Relaxed surfaces of WMoC2 (P-6m2)

Miller indices refer to the conventional cell with roughly a = 2.9 Å, c = 5.7 Å. A slab's termination, or an adsorbate's site, needn't be the most stable one. Unless it was free, the lattice is the bulk crystal's, which may come from another functional.

A (0001) slab (8 C, 4 Mo and 4 W atoms), relaxed in r2SCAN with the first 9 atoms held:
16
Lattice="2.9122 0 0 0 5.0441 0 0 0 26.0457" pbc="T T F"
C 1.456 4.123 6.437
Mo 0 0.002 7.517
Mo 1.456 2.512 7.55
C 0 1.717 8.936
C 1.456 4.192 8.97
W 0 0 10.36
W 1.456 2.522 10.36
C 0 1.681 11.773
C 1.456 4.203 11.773
Mo 1.456 2.525 13.192
Mo 0 5.043 13.195
C 0 1.68 14.59
C 1.456 4.236 14.609
W 0 5.016 15.995
W 1.456 2.529 16.055
C 0 1.571 17.141

A (0001) slab with H2O added as an adsorbate (32 C, 2 H, 16 Mo, 1 O and 16 W atoms), relaxed in r2SCAN with the first 36 atoms held:
67
Lattice="5.8244 5.0441 0 -5.8244 5.0441 0 0 0 26.0457" pbc="T T F"
C -4.368 4.123 6.437
C -1.456 4.123 6.437
C 1.456 4.123 6.437
C 4.368 4.123 6.437
Mo 0 0.002 7.517
Mo -1.456 2.512 7.55
Mo 1.456 2.512 7.55
Mo -2.912 5.046 7.517
Mo 0 5.046 7.517
Mo 2.912 5.046 7.517
Mo -1.456 7.556 7.55
Mo 1.456 7.556 7.55
C 0 1.717 8.936
C -2.912 6.762 8.936
C 0 6.762 8.936
C 2.912 6.762 8.936
C -4.368 4.192 8.97
C -1.456 4.192 8.97
C 1.456 4.192 8.97
C 4.368 4.192 8.97
W 0 0 10.36
W -1.456 2.522 10.36
W 1.456 2.522 10.36
W -2.912 5.044 10.36
W 0 5.044 10.36
W 2.912 5.044 10.36
W -1.456 7.566 10.36
W 1.456 7.566 10.36
C 0 1.681 11.773
C -4.368 4.203 11.773
C -1.456 4.203 11.773
C 1.456 4.203 11.773
C 4.368 4.203 11.773
C -2.912 6.725 11.773
C 0 6.725 11.773
C 2.912 6.725 11.773
Mo 0 0.012 13.195
Mo -1.454 2.525 13.204
Mo 1.454 2.525 13.204
Mo -2.914 5.044 13.186
Mo 0 5.044 13.199
Mo 2.914 5.044 13.186
Mo -1.453 7.566 13.181
Mo 1.453 7.566 13.181
C -4.407 4.225 14.611
C -1.463 4.25 14.612
C 1.463 4.25 14.612
C 4.407 4.225 14.611
C -2.883 6.699 14.561
C 0 6.744 14.585
C 2.883 6.699 14.561
C 0 1.668 14.672
W -2.937 5.072 15.979
W 0 5.054 16.034
W 2.937 5.072 15.979
W -1.443 7.57 16.037
W 1.443 7.57 16.037
W 0 9.999 16.005
W -1.508 2.577 16.074
W 1.508 2.577 16.074
C 0 3.272 17.144
C -3.065 6.597 17.213
C 3.065 6.597 17.213
C 0 6.709 17.154
O 0 0.24 18.184
H -0.79 0.747 18.442
H 0.79 0.747 18.442

A (0001) slab with H2O added as an adsorbate (32 C, 2 H, 16 Mo, 1 O and 16 W atoms), relaxed in r2SCAN with the first 36 atoms held:
67
Lattice="5.8244 5.0441 0 -5.8244 5.0441 0 0 0 26.0457" pbc="T T F"
C 0 1.568 6.412
C -2.912 6.612 6.412
C 0 6.612 6.412
C 2.912 6.612 6.412
W -1.456 2.527 7.498
W 1.456 2.527 7.498
W -1.456 7.571 7.498
W 1.456 7.571 7.498
W -2.912 5.013 7.557
W 0 5.013 7.557
W 2.912 5.013 7.557
W 0 10.057 7.557
C -4.368 4.235 8.943
C -1.456 4.235 8.943
C 1.456 4.235 8.943
C 4.368 4.235 8.943
C 0 1.679 8.961
C -2.912 6.723 8.961
C 0 6.723 8.961
C 2.912 6.723 8.961
Mo 0 0 10.359
Mo -1.456 2.522 10.359
Mo 1.456 2.522 10.359
Mo -2.912 5.044 10.359
Mo 0 5.044 10.359
Mo 2.912 5.044 10.359
Mo -1.456 7.566 10.359
Mo 1.456 7.566 10.359
C 0 1.681 11.773
C -4.368 4.203 11.773
C -1.456 4.203 11.773
C 1.456 4.203 11.773
C 4.368 4.203 11.773
C -2.912 6.725 11.773
C 0 6.725 11.773
C 2.912 6.725 11.773
W 0.002 0.001 13.183
W -1.454 2.522 13.187
W 1.456 2.532 13.194
W -2.914 5.046 13.183
W 0.002 5.048 13.201
W 2.91 5.048 13.201
W -1.458 7.566 13.187
W 1.456 7.565 13.201
C 0.036 1.709 14.617
C -4.368 4.215 14.574
C -1.484 4.175 14.557
C 4.396 4.175 14.557
C -2.948 6.753 14.617
C -0.01 6.77 14.616
C 2.922 6.77 14.616
C 1.456 4.182 14.652
Mo 1.456 2.454 16.008
Mo -1.433 2.556 15.983
Mo -5.815 5.045 16.026
Mo -2.922 5.045 16.026
Mo -1.479 7.6 15.983
Mo 1.456 7.572 16.041
Mo -0.03 5.082 16.056
Mo 2.942 5.082 16.056
C -4.368 4.202 17.123
C 1.456 5.818 17.127
C -1.325 4.113 17.169
C 4.237 4.113 17.169
O 1.456 2.751 18.218
H 0.672 3.274 18.458
H 2.24 3.274 18.458

A (0001) slab with NH3 added as an adsorbate (32 C, 3 H, 16 Mo, 1 N and 16 W atoms), relaxed in r2SCAN with the first 36 atoms held:
68
Lattice="5.8244 5.0441 0 -5.8244 5.0441 0 0 0 26.0457" pbc="T T F"
C -4.368 4.123 6.437
C -1.456 4.123 6.437
C 1.456 4.123 6.437
C 4.368 4.123 6.437
Mo 0 0.002 7.517
Mo -1.456 2.512 7.55
Mo 1.456 2.512 7.55
Mo -2.912 5.046 7.517
Mo 0 5.046 7.517
Mo 2.912 5.046 7.517
Mo -1.456 7.556 7.55
Mo 1.456 7.556 7.55
C 0 1.717 8.936
C -2.912 6.762 8.936
C 0 6.762 8.936
C 2.912 6.762 8.936
C -4.368 4.192 8.97
C -1.456 4.192 8.97
C 1.456 4.192 8.97
C 4.368 4.192 8.97
W 0 0 10.36
W -1.456 2.522 10.36
W 1.456 2.522 10.36
W -2.912 5.044 10.36
W 0 5.044 10.36
W 2.912 5.044 10.36
W -1.456 7.566 10.36
W 1.456 7.566 10.36
C 0 1.681 11.773
C -4.368 4.203 11.773
C -1.456 4.203 11.773
C 1.456 4.203 11.773
C 4.368 4.203 11.773
C -2.912 6.725 11.773
C 0 6.725 11.773
C 2.912 6.725 11.773
Mo 0 0.012 13.194
Mo -1.453 2.524 13.205
Mo 1.453 2.524 13.205
Mo -2.914 5.043 13.185
Mo 0 5.043 13.199
Mo 2.914 5.043 13.186
Mo -1.453 7.566 13.182
Mo 1.453 7.566 13.182
C -4.407 4.226 14.611
C -1.462 4.248 14.612
C 1.462 4.248 14.612
C 4.408 4.226 14.61
C -2.882 6.697 14.559
C 0 6.741 14.586
C 2.882 6.697 14.559
C 0 1.667 14.673
W -2.934 5.072 15.976
W 0 5.054 16.037
W 2.934 5.072 15.976
W -1.445 7.568 16.035
W 1.445 7.568 16.035
W 0 10.007 16.014
W -1.508 2.576 16.076
W 1.508 2.576 16.076
C 0 3.265 17.151
C -3.05 6.603 17.207
C 3.049 6.603 17.207
C 0 6.716 17.16
N 0 0.144 18.251
H -4.994 5.694 18.553
H 4.994 5.695 18.553
H 0 9.319 18.694

A (0001) slab with NH3 added as an adsorbate (32 C, 3 H, 16 Mo, 1 N and 16 W atoms), relaxed in r2SCAN with the first 36 atoms held:
68
Lattice="5.8244 5.0441 0 -5.8244 5.0441 0 0 0 26.0457" pbc="T T F"
C 0 1.568 6.412
C -2.912 6.612 6.412
C 0 6.612 6.412
C 2.912 6.612 6.412
W -1.456 2.527 7.498
W 1.456 2.527 7.498
W -1.456 7.571 7.498
W 1.456 7.571 7.498
W -2.912 5.013 7.557
W 0 5.013 7.557
W 2.912 5.013 7.557
W 0 10.057 7.557
C -4.368 4.235 8.943
C -1.456 4.235 8.943
C 1.456 4.235 8.943
C 4.368 4.235 8.943
C 0 1.679 8.961
C -2.912 6.723 8.961
C 0 6.723 8.961
C 2.912 6.723 8.961
Mo 0 0 10.359
Mo -1.456 2.522 10.359
Mo 1.456 2.522 10.359
Mo -2.912 5.044 10.359
Mo 0 5.044 10.359
Mo 2.912 5.044 10.359
Mo -1.456 7.566 10.359
Mo 1.456 7.566 10.359
C 0 1.681 11.773
C -4.368 4.203 11.773
C -1.456 4.203 11.773
C 1.456 4.203 11.773
C 4.368 4.203 11.773
C -2.912 6.725 11.773
C 0 6.725 11.773
C 2.912 6.725 11.773
W 0.002 0.002 13.183
W -1.454 2.522 13.187
W 1.456 2.532 13.192
W -2.914 5.046 13.183
W 0.003 5.048 13.202
W 2.91 5.048 13.202
W -1.458 7.566 13.187
W 1.456 7.565 13.201
C 0.037 1.71 14.616
C -4.368 4.213 14.574
C -1.483 4.174 14.557
C 4.396 4.174 14.557
C -2.949 6.755 14.616
C -0.009 6.769 14.617
C 2.921 6.769 14.617
C 1.456 4.181 14.655
Mo 1.456 2.461 16.015
Mo -1.434 2.554 15.981
Mo -5.816 5.042 16.024
Mo -2.921 5.042 16.024
Mo -1.478 7.598 15.981
Mo 1.456 7.573 16.043
Mo -0.03 5.08 16.059
Mo 2.943 5.08 16.059
C -4.368 4.207 17.129
C 1.456 5.816 17.133
C -1.338 4.116 17.166
C 4.25 4.116 17.166
N 1.46 2.629 18.276
H 0.63 3.131 18.585
H 2.286 3.14 18.579
H 1.467 1.713 18.711

A (0001) slab (32 C, 16 Mo and 16 W atoms), relaxed in r2SCAN with the first 36 atoms held:
64
Lattice="5.8244 5.0441 0 -5.8244 5.0441 0 0 0 26.0457" pbc="T T F"
C -4.368 4.123 6.437
C -1.456 4.123 6.437
C 1.456 4.123 6.437
C 4.368 4.123 6.437
Mo 0 0.002 7.517
Mo -1.456 2.512 7.55
Mo 1.456 2.512 7.55
Mo -2.912 5.046 7.517
Mo 0 5.046 7.517
Mo 2.912 5.046 7.517
Mo -1.456 7.556 7.55
Mo 1.456 7.556 7.55
C 0 1.717 8.936
C -2.912 6.762 8.936
C 0 6.762 8.936
C 2.912 6.762 8.936
C -4.368 4.192 8.97
C -1.456 4.192 8.97
C 1.456 4.192 8.97
C 4.368 4.192 8.97
W 0 0 10.36
W -1.456 2.522 10.36
W 1.456 2.522 10.36
W -2.912 5.044 10.36
W 0 5.044 10.36
W 2.912 5.044 10.36
W -1.456 7.566 10.36
W 1.456 7.566 10.36
C 0 1.681 11.773
C -4.368 4.203 11.773
C -1.456 4.203 11.773
C 1.456 4.203 11.773
C 4.368 4.203 11.773
C -2.912 6.725 11.773
C 0 6.725 11.773
C 2.912 6.725 11.773
Mo 0 0.008 13.181
Mo -1.455 2.529 13.201
Mo 1.455 2.529 13.201
Mo -2.914 5.044 13.19
Mo 0 5.044 13.204
Mo 2.914 5.044 13.19
Mo -1.452 7.566 13.183
Mo 1.452 7.566 13.183
C 0 1.673 14.634
C -4.397 4.217 14.601
C -1.467 4.243 14.633
C 1.467 4.243 14.633
C 4.397 4.217 14.6
C -2.89 6.704 14.582
C 2.891 6.704 14.582
C 0 6.751 14.585
W 0 10.043 15.926
W -2.961 5.064 15.998
W 0 5.054 16.034
W 2.962 5.064 15.998
W -1.472 2.518 16.077
W 1.472 2.518 16.077
W -1.451 7.569 16.052
W 1.451 7.569 16.052
C 0 3.364 17.149
C -3.04 6.61 17.206
C 3.039 6.61 17.206
C 0 6.717 17.153

A (0001) slab (32 C, 16 Mo and 16 W atoms), relaxed in r2SCAN with the first 36 atoms held:
64
Lattice="5.8244 5.0441 0 -5.8244 5.0441 0 0 0 26.0457" pbc="T T F"
C 0 1.568 6.412
C -2.912 6.612 6.412
C 0 6.612 6.412
C 2.912 6.612 6.412
W -1.456 2.527 7.498
W 1.456 2.527 7.498
W -1.456 7.571 7.498
W 1.456 7.571 7.498
W -2.912 5.013 7.557
W 0 5.013 7.557
W 2.912 5.013 7.557
W 0 10.057 7.557
C -4.368 4.235 8.943
C -1.456 4.235 8.943
C 1.456 4.235 8.943
C 4.368 4.235 8.943
C 0 1.679 8.961
C -2.912 6.723 8.961
C 0 6.723 8.961
C 2.912 6.723 8.961
Mo 0 0 10.359
Mo -1.456 2.522 10.359
Mo 1.456 2.522 10.359
Mo -2.912 5.044 10.359
Mo 0 5.044 10.359
Mo 2.912 5.044 10.359
Mo -1.456 7.566 10.359
Mo 1.456 7.566 10.359
C 0 1.681 11.773
C -4.368 4.203 11.773
C -1.456 4.203 11.773
C 1.456 4.203 11.773
C 4.368 4.203 11.773
C -2.912 6.725 11.773
C 0 6.725 11.773
C 2.912 6.725 11.773
W 0.004 0.003 13.184
W -1.454 2.522 13.19
W 1.456 2.529 13.184
W -2.916 5.047 13.184
W 0 5.051 13.199
W 2.912 5.051 13.199
W -1.458 7.567 13.19
W 1.456 7.566 13.206
C 0.027 1.702 14.609
C -4.368 4.224 14.568
C -1.476 4.18 14.571
C 1.456 4.187 14.621
C 4.389 4.18 14.571
C -2.94 6.746 14.609
C -0.012 6.764 14.63
C 2.924 6.764 14.63
Mo 1.456 2.501 15.946
Mo -1.408 2.544 15.997
Mo -2.913 5.04 16.034
Mo -1.504 7.588 15.997
Mo 1.456 7.571 16.044
Mo 0.002 10.085 16.033
Mo -0.003 5.033 16.06
Mo 2.915 5.033 16.06
C -4.368 4.217 17.122
C 1.456 5.912 17.128
C -1.337 4.113 17.162
C 4.25 4.113 17.163
